Relaxed structures: P2/c ScNbO4(110) on F-43m InP(110)

2 cells of ScNbO4(110) on 3 of InP(110), with [1-10] along [1-1-2]; the film is strained by +0.3% and −3.2% in the plane and +1.9% along its normal. The learned potential PET-MAD placed the film on the substrate, for up to three pairs of terminations. DFT then relaxed up to 6 Å on each side of the interface, with the rest of the substrate held and the rest of the film rigid, and the same atoms of each slab alone.

The interface (33 In, 20 Nb, 80 O, 33 P and 20 Sc atoms), relaxed in r2SCAN+rVV10:
186
Lattice="4.162 5.886 0 -8.3241 5.886 0 0 0 56" pbc="T T F"
P -2.083 4.235 7.213
P 2.079 4.235 7.213
P -2.083 10.121 7.213
In -4.165 5.468 7.874
In -0.003 5.468 7.874
In -4.165 11.354 7.874
In -2.078 2.93 9.434
In -6.24 8.816 9.434
In -2.078 8.816 9.434
P 0.002 1.466 9.534
P -4.16 7.352 9.534
P 0.002 7.352 9.534
P -2.08 4.383 11.567
P 2.082 4.383 11.567
In -4.16 5.865 11.627
In 0.002 5.865 11.627
P -2.08 10.269 11.567
In -4.16 11.752 11.627
P 0 1.472 13.673
In -2.081 2.943 13.673
In 2.081 2.943 13.673
P -4.162 7.357 13.673
P 0 7.357 13.673
In -2.081 8.829 13.673
In 0 0 15.755
P -6.243 4.414 15.755
P -2.081 4.415 15.755
P 2.081 4.415 15.755
In -4.162 5.886 15.755
In 0 5.886 15.755
P 0 1.472 17.835
In -2.081 2.943 17.835
In 2.081 2.943 17.835
P -4.162 7.357 17.835
P 0 7.357 17.835
In -2.081 8.829 17.835
In 0 0 19.916
P -6.243 4.414 19.916
P -2.081 4.415 19.916
P 2.081 4.415 19.916
In -4.162 5.886 19.916
In 0 5.886 19.916
P 0 1.472 21.998
In -2.081 2.943 21.998
In 2.081 2.943 21.998
P -4.162 7.357 21.998
P 0 7.357 21.998
In -2.081 8.829 21.998
P -2.085 4.399 24.068
P 2.051 4.396 24.076
In -4.15 5.886 24.076
In -0.022 5.893 24.062
P -2.067 10.286 24.123
In -4.171 11.731 24.06
P -0.054 1.415 26.146
P -4.112 7.416 26.132
In -6.283 8.704 26.083
In -2.081 2.965 26.183
P -0.011 7.384 26.154
In -2.055 8.908 26.306
In -0.074 5.474 27.787
In -4.094 5.753 28.016
In -4.261 11.541 28.082
P 2.053 4.172 28.195
P -2.12 4.21 28.368
P -6.214 4.451 28.427
O 3.19 6.312 30.023
O -4.208 6.089 30.213
O 0.126 3.495 30.503
O -1.424 8.382 30.718
Sc 1.782 4.613 30.816
Nb -4.853 4.194 30.907
Nb -0.258 1.804 31.099
O -3.126 3.845 31.347
Sc -3.14 7.404 31.259
O -3.979 9.291 31.397
O 0.7 6.151 31.478
O -6.905 7.105 31.457
O -5.57 4.715 32.558
O -1.29 1.919 32.66
O 2.108 3.862 32.697
O -2 6.477 32.685
Nb -0.092 6.511 33.079
Sc -2.29 3.68 33.169
O -4.437 7.371 33.204
Nb -4.336 9.581 33.184
Sc -6.31 6.525 33.263
O -4.017 11.409 33.416
O -0.436 4.49 33.501
O 0.145 8.349 33.475
O 1.384 5.953 34.324
O -2.805 8.86 34.27
O 0.857 2.034 34.371
O -3.418 4.966 34.384
Sc -0.977 0.959 34.594
Sc -5.139 3.779 34.6
Nb 1.054 3.889 34.62
Nb -3.056 6.8 34.639
O -1.229 6.711 35.114
O -5.352 9.597 35.074
O -1.819 2.767 35.189
O -5.955 5.66 35.193
O 0.397 4.257 36.329
O -3.765 7.2 36.329
O -0.219 0.297 36.417
O -4.381 3.24 36.417
Nb -2.509 3.113 36.881
Nb -6.671 6.056 36.881
Sc -0.456 6.097 36.916
Sc -4.618 9.04 36.916
O -2.215 4.956 37.166
O 1.366 6.946 37.196
O -6.377 7.899 37.166
O -2.796 9.889 37.196
O -1.004 2.495 38.053
O 2.578 4.486 38.081
O -5.166 5.438 38.053
O -1.584 7.429 38.081
Sc 0.816 3.345 38.333
Sc -3.346 6.288 38.333
Nb 2.868 6.329 38.371
Nb -1.294 9.272 38.371
O -3.583 3.26 38.831
O -7.745 6.203 38.831
O -0.036 5.184 38.923
O -4.198 8.127 38.923
O 2.187 6.691 40.069
O -1.976 9.634 40.069
O 1.57 2.731 40.157
O -2.592 5.674 40.157
Nb -0.72 5.547 40.621
Nb -4.882 8.49 40.621
Sc -2.828 2.644 40.656
Sc -6.99 5.587 40.656
O -1.007 3.493 40.936
O -5.169 6.436 40.936
O -0.426 7.39 40.906
O -4.588 10.333 40.906
O 0.205 1.034 41.821
O -3.957 3.976 41.821
O 0.786 4.928 41.793
O -3.376 7.871 41.793
Nb 0.495 2.877 42.111
Nb -3.667 5.82 42.111
Sc 2.606 5.779 42.073
Sc -1.556 8.722 42.073
O -1.794 5.693 42.571
O -5.955 8.636 42.571
O -2.409 1.732 42.663
O -6.571 4.675 42.663
O -0.214 3.279 43.789
O -4.376 6.222 43.789
O 3.368 5.168 43.9
O -0.794 8.111 43.9
Sc -1.063 5.104 44.407
Sc -5.225 8.047 44.407
Nb 1.077 7.987 44.357
Nb -3.085 10.93 44.357
O -2.853 3.946 44.642
O -7.015 6.889 44.642
O 0.765 5.926 44.7
O -3.397 8.87 44.7
O -1.567 1.48 45.501
O 1.982 3.505 45.535
O -5.729 4.423 45.501
O -2.18 6.448 45.535
Sc 0.193 2.435 45.756
Nb 2.322 5.335 45.839
Sc -3.969 5.378 45.756
Nb -1.84 8.278 45.839
O -0.805 4.151 46.382
O -4.967 7.094 46.382
O 0.028 8.039 46.378
O -4.134 10.982 46.378
O 1.752 5.688 47.543
O -2.41 8.631 47.543
O 0.81 2.119 47.636
O -3.352 5.062 47.636
Nb -1.696 4.431 48.018
Nb -5.858 7.374 48.018
Sc 0.652 7.211 48.115
Sc -3.51 10.154 48.115
O -2.208 2.769 48.76
O -6.37 5.713 48.76
O -0.739 5.845 48.801
O -4.901 8.788 48.801

The strained slab of P2/c ScNbO4(110) alone (20 Nb, 80 O and 20 Sc atoms), relaxed in r2SCAN+rVV10:
120
Lattice="4.162 5.886 0 -8.3241 5.886 0 0 0 32" pbc="T T F"
O 0.182 3.223 6.731
O 2.876 6.03 6.68
O -3.98 6.166 6.731
O -1.286 8.973 6.68
Sc 1.499 4.659 7.361
Sc -2.663 7.602 7.361
Nb -0.338 1.566 7.463
Nb -4.5 4.509 7.463
O -2.85 3.88 7.871
O -7.012 6.823 7.871
O 0.388 6.163 7.968
O -3.775 9.106 7.968
O -1.219 1.835 9.104
O 2.106 3.849 9.122
O -5.381 4.778 9.104
O -2.056 6.792 9.122
Sc -2.22 3.543 9.742
Sc -6.382 6.486 9.742
Nb -0.181 6.532 9.672
Nb -4.343 9.475 9.672
O -0.465 4.501 10.008
O -4.627 7.444 10.008
O 0.158 8.366 9.965
O -4.004 11.309 9.966
O 1.373 5.949 10.805
O -2.789 8.893 10.805
O 0.833 2.033 10.857
O -3.329 4.976 10.857
Sc -0.959 0.876 11.088
Sc -5.121 3.819 11.087
Nb 1.054 3.881 11.129
Nb -3.108 6.824 11.129
O -1.23 6.697 11.594
O -5.392 9.64 11.594
O -1.807 2.7 11.706
O -5.969 5.643 11.706
O 0.389 4.248 12.834
O -3.773 7.191 12.834
O -0.227 0.288 12.922
O -4.39 3.231 12.922
Nb -2.518 3.104 13.386
Nb -6.68 6.047 13.386
Sc -0.464 6.088 13.421
Sc -4.626 9.031 13.421
O -2.224 4.947 13.671
O 1.357 6.937 13.7
O -6.386 7.89 13.671
O -2.805 9.88 13.7
O -1.012 2.486 14.558
O 2.569 4.477 14.586
O -5.174 5.429 14.558
O -1.592 7.42 14.586
Sc 0.808 3.336 14.838
Sc -3.354 6.279 14.838
Nb 2.859 6.32 14.876
Nb -1.303 9.263 14.876
O -3.591 3.251 15.336
O -7.753 6.194 15.336
O -0.044 5.175 15.428
O -4.206 8.118 15.428
O 2.178 6.682 16.574
O -1.984 9.625 16.574
O 1.562 2.722 16.662
O -2.6 5.665 16.662
Nb -0.728 5.538 17.126
Nb -4.89 8.481 17.126
Sc -2.837 2.635 17.161
Sc -6.999 5.578 17.161
O -1.016 3.484 17.441
O -5.178 6.427 17.441
O -0.434 7.381 17.411
O -4.596 10.324 17.411
O 0.197 1.024 18.326
O -3.965 3.967 18.326
O 0.777 4.919 18.298
O -3.385 7.862 18.298
Nb 0.487 2.868 18.616
Nb -3.675 5.811 18.616
Sc 2.597 5.77 18.578
Sc -1.565 8.713 18.578
O -1.802 5.684 19.076
O -5.964 8.627 19.076
O -2.417 1.723 19.168
O -6.579 4.666 19.168
O -0.222 3.27 20.294
O -4.384 6.213 20.294
O 3.36 5.159 20.405
O -0.802 8.102 20.405
Sc -1.071 5.095 20.912
Sc -5.233 8.038 20.912
Nb 1.069 7.978 20.861
Nb -3.093 10.921 20.861
O -2.861 3.937 21.146
O -7.023 6.88 21.146
O 0.757 5.918 21.204
O -3.405 8.861 21.204
O -1.575 1.471 22.005
O 1.973 3.496 22.039
O -5.737 4.414 22.005
O -2.189 6.439 22.039
Sc 0.184 2.426 22.261
Nb 2.313 5.326 22.344
Sc -3.978 5.369 22.261
Nb -1.849 8.269 22.344
O -0.813 4.142 22.887
O -4.975 7.085 22.887
O 0.02 8.03 22.883
O -4.142 10.973 22.883
O 1.743 5.679 24.048
O -2.419 8.622 24.048
O 0.802 2.11 24.141
O -3.361 5.053 24.141
Nb -1.704 4.422 24.523
Nb -5.866 7.365 24.523
Sc 0.643 7.202 24.62
Sc -3.519 10.145 24.62
O -2.216 2.76 25.264
O -6.378 5.704 25.264
O -0.747 5.836 25.306
O -4.909 8.779 25.306
